Relaxed structures: Sr3AsSb

In Sr3AsSb, a fraction x of the As atoms was replaced by P. Every composition used one cell of 10 atoms with 2 of these sites, and the atoms and the lattice relaxed.

Sr3AsSb (Pmmn), relaxed in r2SCAN (VASP):
{"group": "Pmmn", "origin": 2, "cell": {"a": 4.774, "b": 7.666, "c": 9.77}, "sites": [["As", "2a", 0.25, 0.25, 0.6074], ["Sb", "2b", 0.25, 0.75, 0.8485], ["Sr", "2a", 0.25, 0.25, 0.931], ["Sr", "4e", 0.25, 0.0146, 0.339]]}

Sr3AsSb (Pmmn), relaxed in PBEsol (VASP):
{"group": "Pmmn", "origin": 2, "cell": {"a": 4.732, "b": 7.568, "c": 9.638}, "sites": [["As", "2a", 0.25, 0.25, 0.6075], ["Sb", "2b", 0.25, 0.75, 0.847], ["Sr", "2a", 0.25, 0.25, 0.9312], ["Sr", "4e", 0.25, 0.014, 0.3383]]}

Sr3AsSb (Pmmn), relaxed in optB88-vdW (Quantum ESPRESSO):
{"group": "Pmmn", "origin": 2, "cell": {"a": 4.763, "b": 7.618, "c": 9.699}, "sites": [["As", "2a", 0.25, 0.25, 0.6063], ["Sb", "2b", 0.25, 0.75, 0.8489], ["Sr", "2a", 0.25, 0.25, 0.9305], ["Sr", "4e", 0.25, 0.0142, 0.3377]]}

Sr3AsSb (Pmmn), relaxed in PBEsol+D3 (SIESTA):
{"group": "Pmmn", "origin": 2, "cell": {"a": 4.715, "b": 7.499, "c": 9.52}, "sites": [["As", "2a", 0.25, 0.25, 0.6059], ["Sb", "2b", 0.25, 0.75, 0.8473], ["Sr", "2a", 0.25, 0.25, 0.93], ["Sr", "4e", 0.25, 0.0135, 0.3374]]}

Sr6AsPSb2 (Pmm2), relaxed in PBEsol (VASP):
{"group": "Pmm2", "cell": {"a": 4.712, "b": 7.506, "c": 9.581}, "sites": [["As", "1d", 0.5, 0.5, 0.6066], ["P", "1a", 0, 0, 0.3924], ["Sb", "1b", 0, 0.5, 0.1549], ["Sb", "1c", 0.5, 0, 0.8481], ["Sr", "1a", 0, 0, 0.0723], ["Sr", "1d", 0.5, 0.5, 0.9312], ["Sr", "2g", 0, 0.2342, 0.6583], ["Sr", "2h", 0.5, 0.2599, 0.339]]}

Sr6AsPSb2 (Pmm2), relaxed in optB88-vdW (Quantum ESPRESSO):
{"group": "Pmm2", "cell": {"a": 4.743, "b": 7.556, "c": 9.641}, "sites": [["As", "1d", 0.5, 0.5, 0.6053], ["P", "1a", 0, 0, 0.3936], ["Sb", "1b", 0, 0.5, 0.153], ["Sb", "1c", 0.5, 0, 0.85], ["Sr", "1a", 0, 0, 0.073], ["Sr", "1d", 0.5, 0.5, 0.9305], ["Sr", "2g", 0, 0.2341, 0.6589], ["Sr", "2h", 0.5, 0.2601, 0.3383]]}

Sr6AsPSb2 (Pmm2), relaxed in HSE06 (VASP):
{"group": "Pmm2", "cell": {"a": 4.746, "b": 7.609, "c": 9.697}, "sites": [["As", "1d", 0.5, 0.5, 0.607], ["P", "1a", 0, 0, 0.392], ["Sb", "1b", 0, 0.5, 0.1541], ["Sb", "1c", 0.5, 0, 0.8487], ["Sr", "1a", 0, 0, 0.0719], ["Sr", "1d", 0.5, 0.5, 0.9315], ["Sr", "2g", 0, 0.234, 0.6578], ["Sr", "2h", 0.5, 0.2604, 0.3397]]}

Sr6AsPSb2 (Pmm2), relaxed in PBEsol+D3 (SIESTA):
{"group": "Pmm2", "cell": {"a": 4.7, "b": 7.441, "c": 9.46}, "sites": [["As", "1d", 0.5, 0.5, 0.6051], ["P", "1a", 0, 0, 0.3934], ["Sb", "1b", 0, 0.5, 0.1549], ["Sb", "1c", 0.5, 0, 0.8487], ["Sr", "1a", 0, 0, 0.0735], ["Sr", "1d", 0.5, 0.5, 0.9303], ["Sr", "2g", 0, 0.2346, 0.659], ["Sr", "2h", 0.5, 0.2591, 0.338]]}

Sr3PSb (Pmmn), relaxed in PBEsol (VASP):
{"group": "Pmmn", "origin": 2, "cell": {"a": 4.693, "b": 7.443, "c": 9.524}, "sites": [["P", "2a", 0.25, 0.25, 0.6065], ["Sb", "2b", 0.25, 0.75, 0.8463], ["Sr", "2a", 0.25, 0.25, 0.9276], ["Sr", "4e", 0.25, 0.0117, 0.3423]]}
